Relaxed structures from a DFT study of MeCp adsorbed on Ir(211)

They can include metastable forms and reference structures, such as a clean host or a free molecule. Learned potentials proposed many of the starting structures, and made any amorphous part.

A slab (C6H7Ir72), relaxed in rev-vdW-DF2 with the first 36 atoms held:
85
Lattice="10.5678 0 0 -2.1136 10.3543 0 0 0 25" pbc="T T F"
Ir 9.511 0.863 6
Ir 7.397 2.589 6
Ir 5.284 4.314 6
Ir 3.17 6.04 6
Ir 1.057 7.766 6
Ir -1.057 9.492 6
Ir 3.523 0 6.788
Ir 1.409 1.726 6.788
Ir -0.705 3.451 6.788
Ir 7.75 5.177 6.788
Ir 5.636 6.903 6.788
Ir 3.523 8.629 6.788
Ir 5.988 0.863 7.575
Ir 3.875 2.589 7.575
Ir 1.761 4.314 7.575
Ir -0.352 6.04 7.575
Ir 8.102 7.766 7.575
Ir 5.988 9.492 7.575
Ir 0 0 8.363
Ir 8.454 1.726 8.363
Ir 6.341 3.451 8.363
Ir 4.227 5.177 8.363
Ir 2.114 6.903 8.363
Ir 0 8.629 8.363
Ir 2.466 0.863 9.151
Ir 0.352 2.589 9.151
Ir 8.806 4.314 9.151
Ir 6.693 6.04 9.151
Ir 4.579 7.766 9.151
Ir 2.466 9.492 9.151
Ir 7.045 0 9.938
Ir 4.932 1.726 9.938
Ir 2.818 3.451 9.938
Ir 0.705 5.177 9.938
Ir -1.409 6.903 9.938
Ir 7.045 8.629 9.938
Ir 9.495 0.845 10.72
Ir 7.384 2.572 10.722
Ir 5.273 4.301 10.72
Ir 3.157 6.023 10.722
Ir 1.043 7.747 10.72
Ir -1.073 9.472 10.726
Ir 1.393 1.704 11.448
Ir 1.391 10.334 11.449
Ir 9.841 3.433 11.453
Ir 7.722 5.162 11.482
Ir 5.627 6.872 11.481
Ir 3.51 8.603 11.453
Ir 5.998 0.864 12.253
Ir 3.882 2.598 12.253
Ir 1.761 4.323 12.253
Ir -0.364 6.062 12.273
Ir 8.103 7.769 12.278
Ir 6.013 9.482 12.275
Ir 0.011 0 13.142
Ir 8.459 1.712 13.15
Ir 6.337 3.447 13.142
Ir 4.225 5.173 13.143
Ir -0.001 8.639 13.14
Ir 2.099 6.904 13.15
Ir 2.458 0.853 13.771
Ir 0.345 2.563 13.775
Ir 8.822 4.259 13.759
Ir 4.524 7.769 13.759
Ir 2.445 9.479 13.776
Ir 6.663 6 13.898
Ir 4.868 1.652 14.501
Ir 2.759 3.375 14.501
Ir 0.683 5.079 14.493
Ir 9.133 6.809 14.546
Ir 4.841 10.314 14.494
Ir 6.959 8.589 14.55
C 6.805 6.155 16.089
C 8.275 6.097 16.384
C 6.434 7.579 16.381
H 6.161 5.357 16.479
C 7.628 8.344 16.636
H 8.749 5.184 16.75
C 8.785 7.421 16.657
H 5.441 7.85 16.74
H -0.078 8.69 17.013
H 7.656 9.31 17.141
H 0.227 6.959 17.292
C -0.521 7.758 17.394
H -0.737 7.899 18.469

A slab (C6H7Ir72), relaxed in rev-vdW-DF2 with the first 36 atoms held:
85
Lattice="10.5678 0 0 -2.1136 10.3543 0 0 0 25" pbc="T T F"
Ir 9.511 0.863 6
Ir 7.397 2.589 6
Ir 5.284 4.314 6
Ir 3.17 6.04 6
Ir 1.057 7.766 6
Ir -1.057 9.492 6
Ir 3.523 0 6.788
Ir 1.409 1.726 6.788
Ir -0.705 3.451 6.788
Ir 7.75 5.177 6.788
Ir 5.636 6.903 6.788
Ir 3.523 8.629 6.788
Ir 5.988 0.863 7.575
Ir 3.875 2.589 7.575
Ir 1.761 4.314 7.575
Ir -0.352 6.04 7.575
Ir 8.102 7.766 7.575
Ir 5.988 9.492 7.575
Ir 0 0 8.363
Ir 8.454 1.726 8.363
Ir 6.341 3.451 8.363
Ir 4.227 5.177 8.363
Ir 2.114 6.903 8.363
Ir 0 8.629 8.363
Ir 2.466 0.863 9.151
Ir 0.352 2.589 9.151
Ir 8.806 4.314 9.151
Ir 6.693 6.04 9.151
Ir 4.579 7.766 9.151
Ir 2.466 9.492 9.151
Ir 7.045 0 9.938
Ir 4.932 1.726 9.938
Ir 2.818 3.451 9.938
Ir 0.705 5.177 9.938
Ir -1.409 6.903 9.938
Ir 7.045 8.629 9.938
Ir 9.49 0.846 10.714
Ir 7.384 2.569 10.714
Ir 5.27 4.298 10.72
Ir 3.154 6.023 10.714
Ir 1.044 7.742 10.714
Ir -1.074 9.471 10.722
Ir 1.388 1.702 11.456
Ir 9.843 3.432 11.454
Ir 7.732 5.156 11.456
Ir 5.619 6.882 11.456
Ir 3.508 8.605 11.454
Ir 1.39 10.329 11.456
Ir 3.882 2.598 12.249
Ir 5.999 0.865 12.254
Ir 1.761 4.325 12.254
Ir -0.368 6.061 12.283
Ir 8.106 7.771 12.295
Ir 6.012 9.48 12.283
Ir 10.564 0.01 13.104
Ir 8.459 1.731 13.148
Ir 6.344 3.446 13.148
Ir 4.221 5.179 13.147
Ir 2.117 6.909 13.148
Ir 0.01 8.627 13.104
Ir 2.459 0.855 13.787
Ir 0.348 2.573 13.778
Ir 8.807 4.295 13.774
Ir 6.66 6 13.751
Ir 4.56 7.762 13.774
Ir 2.451 9.485 13.778
Ir 4.879 1.656 14.499
Ir 2.76 3.386 14.498
Ir 0.673 5.086 14.498
Ir 4.848 10.305 14.498
Ir 9.136 6.838 14.592
Ir 6.983 8.591 14.594
H 1.812 0.063 15.795
C 8.222 6.726 16.558
C 7.058 7.661 16.558
C -1.149 7.537 16.654
C -1.541 8.925 16.686
C 7.588 9.005 16.661
C -0.627 10.064 16.82
H 8.143 5.703 16.925
H 6.074 7.36 16.917
H -0.174 7.197 17.006
H 7.045 9.88 17.017
H 1.009 0.581 17.289
H 0.304 9.797 17.34

A slab (C6H7Ir72), relaxed in rev-vdW-DF2 with the first 36 atoms held:
85
Lattice="10.5678 0 0 -2.1136 10.3543 0 0 0 25" pbc="T T F"
Ir 9.511 0.863 6
Ir 7.397 2.589 6
Ir 5.284 4.314 6
Ir 3.17 6.04 6
Ir 1.057 7.766 6
Ir -1.057 9.492 6
Ir 3.523 0 6.788
Ir 1.409 1.726 6.788
Ir -0.705 3.451 6.788
Ir 7.75 5.177 6.788
Ir 5.636 6.903 6.788
Ir 3.523 8.629 6.788
Ir 5.988 0.863 7.575
Ir 3.875 2.589 7.575
Ir 1.761 4.314 7.575
Ir -0.352 6.04 7.575
Ir 8.102 7.766 7.575
Ir 5.988 9.492 7.575
Ir 0 0 8.363
Ir 8.454 1.726 8.363
Ir 6.341 3.451 8.363
Ir 4.227 5.177 8.363
Ir 2.114 6.903 8.363
Ir 0 8.629 8.363
Ir 2.466 0.863 9.151
Ir 0.352 2.589 9.151
Ir 8.806 4.314 9.151
Ir 6.693 6.04 9.151
Ir 4.579 7.766 9.151
Ir 2.466 9.492 9.151
Ir 7.045 0 9.938
Ir 4.932 1.726 9.938
Ir 2.818 3.451 9.938
Ir 0.705 5.177 9.938
Ir -1.409 6.903 9.938
Ir 7.045 8.629 9.938
Ir 9.495 0.845 10.72
Ir 7.385 2.572 10.72
Ir 5.273 4.301 10.72
Ir 3.156 6.024 10.72
Ir 1.043 7.747 10.72
Ir -1.073 9.471 10.728
Ir 1.393 1.705 11.448
Ir 1.392 10.335 11.448
Ir 9.841 3.434 11.453
Ir 7.721 5.163 11.482
Ir 5.628 6.872 11.482
Ir 3.51 8.603 11.453
Ir 5.998 0.864 12.253
Ir 3.883 2.598 12.253
Ir 1.761 4.324 12.253
Ir -0.365 6.063 12.274
Ir 8.103 7.767 12.28
Ir 6.014 9.484 12.274
Ir 0.011 0.002 13.141
Ir 6.337 3.448 13.138
Ir 4.225 5.173 13.138
Ir -0.001 8.64 13.141
Ir 8.459 1.714 13.15
Ir 2.101 6.905 13.15
Ir 2.458 0.853 13.77
Ir 0.344 2.566 13.775
Ir 8.82 4.263 13.759
Ir 4.526 7.769 13.759
Ir 2.445 9.478 13.775
Ir 6.661 6.001 13.905
Ir 4.868 1.652 14.5
Ir 2.758 3.375 14.5
Ir 0.684 5.081 14.494
Ir 4.841 10.315 14.494
Ir 9.137 6.808 14.55
Ir 6.956 8.588 14.55
C 6.777 6.143 16.117
C 8.261 6.094 16.378
C 6.432 7.588 16.378
H 6.233 4.075 16.5
H 4.859 5.198 16.501
C 8.768 7.417 16.641
C 7.626 8.348 16.641
H 8.728 5.179 16.748
H 5.442 7.862 16.748
C 5.916 5.09 16.784
H -0.857 7.64 17.141
H 7.657 9.317 17.141
H 5.995 5.185 17.883

A slab (C6H7Ir72), relaxed in rev-vdW-DF2 with the first 36 atoms held:
85
Lattice="10.5678 0 0 -2.1136 10.3543 0 0 0 25" pbc="T T F"
Ir 9.511 0.863 6
Ir 7.397 2.589 6
Ir 5.284 4.314 6
Ir 3.17 6.04 6
Ir 1.057 7.766 6
Ir -1.057 9.492 6
Ir 3.523 0 6.788
Ir 1.409 1.726 6.788
Ir -0.705 3.451 6.788
Ir 7.75 5.177 6.788
Ir 5.636 6.903 6.788
Ir 3.523 8.629 6.788
Ir 5.988 0.863 7.575
Ir 3.875 2.589 7.575
Ir 1.761 4.314 7.575
Ir -0.352 6.04 7.575
Ir 8.102 7.766 7.575
Ir 5.988 9.492 7.575
Ir 0 0 8.363
Ir 8.454 1.726 8.363
Ir 6.341 3.451 8.363
Ir 4.227 5.177 8.363
Ir 2.114 6.903 8.363
Ir 0 8.629 8.363
Ir 2.466 0.863 9.151
Ir 0.352 2.589 9.151
Ir 8.806 4.314 9.151
Ir 6.693 6.04 9.151
Ir 4.579 7.766 9.151
Ir 2.466 9.492 9.151
Ir 7.045 0 9.938
Ir 4.932 1.726 9.938
Ir 2.818 3.451 9.938
Ir 0.705 5.177 9.938
Ir -1.409 6.903 9.938
Ir 7.045 8.629 9.938
Ir 9.497 0.844 10.716
Ir 7.384 2.572 10.719
Ir 5.268 4.297 10.716
Ir 3.157 6.018 10.717
Ir 1.039 7.744 10.72
Ir -1.076 9.474 10.717
Ir 1.388 1.704 11.453
Ir 9.848 3.43 11.457
Ir 7.732 5.158 11.457
Ir 5.619 6.878 11.453
Ir 3.505 8.604 11.453
Ir 1.389 10.332 11.453
Ir 5.996 0.872 12.25
Ir 3.874 2.6 12.255
Ir 1.745 4.335 12.288
Ir -0.35 6.043 12.281
Ir 8.126 7.754 12.288
Ir 6 9.493 12.255
Ir 4.225 5.178 13.147
Ir 2.121 6.91 13.118
Ir 0.005 8.637 13.119
Ir -2.113 10.353 13.148
Ir 8.457 1.723 13.151
Ir 6.338 3.453 13.151
Ir 2.458 0.844 13.777
Ir 0.352 2.561 13.776
Ir 8.772 4.272 13.752
Ir 6.666 6.034 13.776
Ir 4.562 7.755 13.777
Ir 2.46 9.484 13.771
Ir 4.873 1.652 14.5
Ir 2.789 3.353 14.498
Ir 6.955 8.58 14.498
Ir 4.871 10.283 14.5
Ir 0.688 5.138 14.568
Ir 9.123 6.877 14.568
C 0.875 6.371 16.359
C -0.283 7.304 16.361
H 1.901 6.71 16.505
H -0.169 8.377 16.515
C 0.373 5.063 16.735
C 9.114 6.532 16.732
H 8.985 3.069 16.902
H 7.589 4.188 16.894
C 9.511 5.155 16.876
H 0.957 4.244 17.153
H 8.188 6.925 17.151
C 8.613 4.038 17.265
H 8.564 3.986 18.369

A slab (C6H7Ir72), relaxed in rev-vdW-DF2 with the first 36 atoms held:
85
Lattice="10.5678 0 0 -2.1136 10.3543 0 0 0 25" pbc="T T F"
Ir 9.511 0.863 6
Ir 7.397 2.589 6
Ir 5.284 4.314 6
Ir 3.17 6.04 6
Ir 1.057 7.766 6
Ir -1.057 9.492 6
Ir 3.523 0 6.788
Ir 1.409 1.726 6.788
Ir -0.705 3.451 6.788
Ir 7.75 5.177 6.788
Ir 5.636 6.903 6.788
Ir 3.523 8.629 6.788
Ir 5.988 0.863 7.575
Ir 3.875 2.589 7.575
Ir 1.761 4.314 7.575
Ir -0.352 6.04 7.575
Ir 8.102 7.766 7.575
Ir 5.988 9.492 7.575
Ir 0 0 8.363
Ir 8.454 1.726 8.363
Ir 6.341 3.451 8.363
Ir 4.227 5.177 8.363
Ir 2.114 6.903 8.363
Ir 0 8.629 8.363
Ir 2.466 0.863 9.151
Ir 0.352 2.589 9.151
Ir 8.806 4.314 9.151
Ir 6.693 6.04 9.151
Ir 4.579 7.766 9.151
Ir 2.466 9.492 9.151
Ir 7.045 0 9.938
Ir 4.932 1.726 9.938
Ir 2.818 3.451 9.938
Ir 0.705 5.177 9.938
Ir -1.409 6.903 9.938
Ir 7.045 8.629 9.938
Ir 9.494 0.845 10.717
Ir 7.384 2.571 10.72
Ir 5.274 4.301 10.72
Ir 3.156 6.023 10.72
Ir 1.043 7.746 10.716
Ir -1.071 9.474 10.723
Ir 1.39 1.702 11.451
Ir 9.843 3.436 11.452
Ir 7.713 5.167 11.494
Ir 5.633 6.867 11.49
Ir 3.512 8.605 11.452
Ir 1.389 10.331 11.451
Ir 5.998 0.865 12.258
Ir 3.881 2.595 12.255
Ir 1.763 4.324 12.257
Ir -0.371 6.062 12.276
Ir 8.108 7.77 12.266
Ir 6.017 9.478 12.277
Ir 8.461 1.715 13.145
Ir 6.336 3.441 13.122
Ir 4.218 5.17 13.12
Ir 2.101 6.906 13.145
Ir -0.006 8.638 13.139
Ir -2.106 10.349 13.144
Ir 2.457 0.852 13.772
Ir 0.342 2.569 13.775
Ir 8.827 4.261 13.755
Ir 4.523 7.774 13.754
Ir 2.448 9.477 13.774
Ir 6.658 6.002 13.972
Ir 4.865 1.651 14.503
Ir 2.758 3.372 14.503
Ir 0.684 5.08 14.496
Ir -1.394 6.837 14.54
Ir 6.979 8.63 14.549
Ir 4.841 10.317 14.495
C 7.161 5.52 16.118
C 6.065 6.434 16.115
H 7.066 4.446 16.28
H 5.025 6.143 16.276
C 8.412 6.276 16.42
C 6.562 7.809 16.447
C 8.022 7.681 16.552
H 4.748 8.819 17.047
H 9.185 5.835 17.053
H 8.64 8.427 17.05
C 5.78 8.674 17.405
H 6.247 9.663 17.518
H 5.732 8.2 18.402
